Relaxed structures: P63/mmc MoS2(0001) on F-43m CdTe(111)B

9 cells of MoS2(0001) on 4 of CdTe(111)B, with [2-1-10] along [10-1]; the film is strained by −3.1% and −3.1% in the plane and +2.0% along its normal. The learned potential PET-MAD placed the film on the substrate, for up to three pairs of terminations. DFT then relaxed up to 6 Å on each side of the interface, with the rest of the substrate held and the rest of the film rigid, and the same atoms of each slab alone.

The strained slab of P63/mmc MoS2(0001) alone (36 Mo and 72 S atoms), relaxed in r2SCAN+rVV10:
108
Lattice="9.2304 0 0 4.6152 7.9938 0 0 0 35.84" pbc="T T F"
S 2.294 2.288 6.961
S 5.371 2.288 6.961
S 8.448 2.288 6.961
S 3.832 4.953 6.961
S 6.91 4.952 6.961
S 9.986 4.952 6.962
S 5.37 7.617 6.961
S 8.447 7.617 6.961
S 11.524 7.617 6.961
Mo 3.832 1.398 8.548
Mo 6.908 1.398 8.548
Mo 9.985 1.398 8.548
Mo 5.37 4.063 8.548
Mo 8.447 4.063 8.548
Mo 11.524 4.063 8.548
Mo 6.908 6.727 8.548
Mo 9.985 6.728 8.548
Mo 13.062 6.728 8.548
S 2.293 2.288 10.133
S 5.371 2.288 10.134
S 8.447 2.288 10.134
S 3.832 4.953 10.134
S 6.909 4.953 10.134
S 9.986 4.953 10.134
S 5.371 7.618 10.133
S 8.447 7.617 10.133
S 11.524 7.617 10.134
S 3.827 1.394 13.173
S 6.903 1.394 13.173
S 9.98 1.394 13.173
S 5.365 4.058 13.173
S 8.442 4.058 13.173
S 11.519 4.058 13.173
S 6.904 6.723 13.173
S 9.98 6.723 13.173
S 13.057 6.723 13.173
Mo 2.288 2.282 14.759
Mo 5.365 2.282 14.759
Mo 8.442 2.282 14.759
Mo 3.827 4.946 14.759
Mo 6.904 4.946 14.759
Mo 9.98 4.946 14.759
Mo 5.365 7.611 14.759
Mo 8.442 7.611 14.759
Mo 11.519 7.611 14.759
S 3.827 1.394 16.346
S 6.903 1.394 16.346
S 9.98 1.394 16.346
S 5.365 4.058 16.346
S 8.442 4.058 16.346
S 11.519 4.058 16.346
S 6.904 6.723 16.346
S 9.98 6.723 16.346
S 13.057 6.723 16.346
S 2.288 2.282 19.497
S 5.365 2.282 19.497
S 8.442 2.282 19.497
S 3.827 4.946 19.497
S 6.904 4.946 19.497
S 9.98 4.946 19.497
S 5.365 7.611 19.497
S 8.442 7.611 19.497
S 11.519 7.611 19.497
Mo 3.827 1.394 21.084
Mo 6.903 1.394 21.084
Mo 9.98 1.394 21.084
Mo 5.365 4.058 21.084
Mo 8.442 4.058 21.084
Mo 11.519 4.058 21.084
Mo 6.904 6.723 21.084
Mo 9.98 6.723 21.084
Mo 13.057 6.723 21.084
S 2.288 2.282 22.67
S 5.365 2.282 22.67
S 8.442 2.282 22.67
S 3.827 4.946 22.67
S 6.904 4.946 22.67
S 9.98 4.946 22.67
S 5.365 7.611 22.67
S 8.442 7.611 22.67
S 11.519 7.611 22.67
S 3.816 1.395 25.706
S 6.893 1.395 25.706
S 9.97 1.395 25.706
S 5.355 4.059 25.706
S 8.432 4.059 25.706
S 11.508 4.059 25.706
S 6.893 6.724 25.706
S 9.97 6.724 25.706
S 13.047 6.724 25.706
Mo 2.278 2.281 27.292
Mo 5.355 2.281 27.292
Mo 8.431 2.281 27.292
Mo 3.816 4.946 27.292
Mo 6.893 4.946 27.292
Mo 9.97 4.946 27.292
Mo 5.355 7.61 27.292
Mo 8.431 7.61 27.292
Mo 11.508 7.61 27.292
S 3.818 1.394 28.879
S 6.894 1.394 28.879
S 9.971 1.394 28.879
S 5.356 4.059 28.879
S 8.433 4.059 28.879
S 11.51 4.059 28.879
S 6.894 6.723 28.879
S 9.971 6.723 28.879
S 13.048 6.723 28.879

The interface (24 Cd, 36 Mo, 72 S and 24 Te atoms), relaxed in r2SCAN+rVV10:
156
Lattice="9.2304 0 0 4.6152 7.9938 0 0 0 60.48" pbc="T T F"
Te 2.314 3.997 6.607
Cd 2.31 1.56 8.295
Cd 4.422 5.212 8.301
Cd 9.438 5.221 8.303
Te 6.926 6.665 8.959
Cd 6.931 1.343 9.411
Te 4.593 2.676 9.621
Te 9.264 2.684 9.619
Te 11.545 6.642 9.618
Cd 4.615 2.665 12.39
Cd 9.23 2.665 12.39
Cd 6.923 6.662 12.39
Cd 11.538 6.662 12.39
Te 0 0 13.333
Te 4.615 0 13.333
Te 2.308 3.997 13.333
Te 6.923 3.997 13.333
Cd 0 0 16.159
Cd 4.615 0 16.159
Cd 2.308 3.997 16.159
Cd 6.923 3.997 16.159
Te 2.308 1.332 17.101
Te 6.923 1.332 17.101
Te 4.615 5.329 17.101
Te 9.23 5.329 17.101
Cd 2.308 1.332 19.927
Cd 6.923 1.332 19.927
Cd 4.615 5.329 19.927
Cd 9.23 5.329 19.927
Te 4.615 2.665 20.869
Te 9.23 2.665 20.869
Te 6.923 6.662 20.869
Te 11.538 6.662 20.869
Cd 4.658 2.667 23.69
Cd 9.238 2.679 23.691
Cd 6.963 6.642 23.689
Cd 11.557 6.663 23.686
Te 0.045 0.006 24.611
Te 2.333 3.976 24.632
Te 6.943 3.996 24.593
Te 4.625 0.009 24.659
Cd 6.952 3.999 27.406
Cd 11.58 4.587 27.382
Cd 9.8 7.694 27.413
Cd 13.385 7.697 27.356
Te 6.996 1.413 28.586
Te 4.719 5.3 28.59
Te 9.199 5.273 28.588
S 11.861 6.607 31.945
S 2.634 1.277 31.968
S 5.695 1.277 31.976
S 8.793 1.276 31.961
S 4.168 3.931 31.969
S 7.245 3.942 31.956
S 10.331 3.936 31.963
S 5.715 6.613 31.964
S 8.781 6.619 31.973
Mo 7.247 0.391 33.542
Mo 8.786 3.054 33.546
Mo 4.171 5.718 33.54
Mo 10.323 5.719 33.542
Mo 1.094 0.39 33.557
Mo 4.168 0.391 33.568
Mo 2.632 3.052 33.56
Mo 5.709 3.054 33.556
Mo 7.248 5.718 33.551
S 5.715 1.277 35.145
S 8.781 1.278 35.137
S 4.172 3.947 35.141
S 7.25 3.942 35.139
S 10.321 3.945 35.138
S 5.706 6.603 35.138
S 8.788 6.601 35.144
S 11.864 6.606 35.128
S 2.628 1.278 35.152
S 1.092 0.39 38.282
S 4.168 0.39 38.282
S 7.245 0.39 38.282
S 2.63 3.055 38.282
S 5.707 3.055 38.282
S 8.784 3.055 38.282
S 4.168 5.72 38.282
S 7.245 5.72 38.282
S 10.322 5.72 38.282
Mo 2.63 1.279 39.868
Mo 5.707 1.279 39.868
Mo 8.784 1.279 39.868
Mo 4.168 3.943 39.868
Mo 7.245 3.943 39.868
Mo 10.322 3.943 39.868
Mo 5.707 6.608 39.868
Mo 8.784 6.608 39.868
Mo 11.861 6.608 39.868
S 1.092 0.39 41.455
S 4.168 0.39 41.455
S 7.245 0.39 41.455
S 2.63 3.055 41.455
S 5.707 3.055 41.455
S 8.784 3.055 41.455
S 4.168 5.72 41.455
S 7.245 5.72 41.455
S 10.322 5.72 41.455
S 2.63 1.279 44.606
S 5.707 1.279 44.606
S 8.784 1.279 44.606
S 4.168 3.943 44.606
S 7.245 3.943 44.606
S 10.322 3.943 44.606
S 5.707 6.608 44.606
S 8.784 6.608 44.606
S 11.861 6.608 44.606
Mo 1.092 0.39 46.192
Mo 4.168 0.39 46.192
Mo 7.245 0.39 46.192
Mo 2.63 3.055 46.192
Mo 5.707 3.055 46.192
Mo 8.784 3.055 46.192
Mo 4.168 5.72 46.192
Mo 7.245 5.72 46.192
Mo 10.322 5.72 46.192
S 2.63 1.279 47.779
S 5.707 1.279 47.779
S 8.784 1.279 47.779
S 4.168 3.943 47.779
S 7.245 3.943 47.779
S 10.322 3.943 47.779
S 5.707 6.608 47.779
S 8.784 6.608 47.779
S 11.861 6.608 47.779
S 1.081 0.391 50.814
S 4.158 0.391 50.814
S 7.235 0.391 50.814
S 2.62 3.056 50.814
S 5.697 3.056 50.814
S 8.774 3.056 50.814
S 4.158 5.721 50.814
S 7.235 5.721 50.814
S 10.312 5.721 50.814
Mo 2.62 1.278 52.401
Mo 5.697 1.278 52.401
Mo 8.773 1.278 52.401
Mo 4.158 3.942 52.401
Mo 7.235 3.942 52.401
Mo 10.312 3.942 52.401
Mo 5.697 6.607 52.401
Mo 8.773 6.607 52.401
Mo 11.85 6.607 52.401
S 1.083 0.391 53.988
S 4.16 0.391 53.988
S 7.236 0.391 53.988
S 2.621 3.056 53.988
S 5.698 3.056 53.988
S 8.775 3.056 53.988
S 4.16 5.72 53.988
S 7.236 5.72 53.988
S 10.313 5.72 53.988
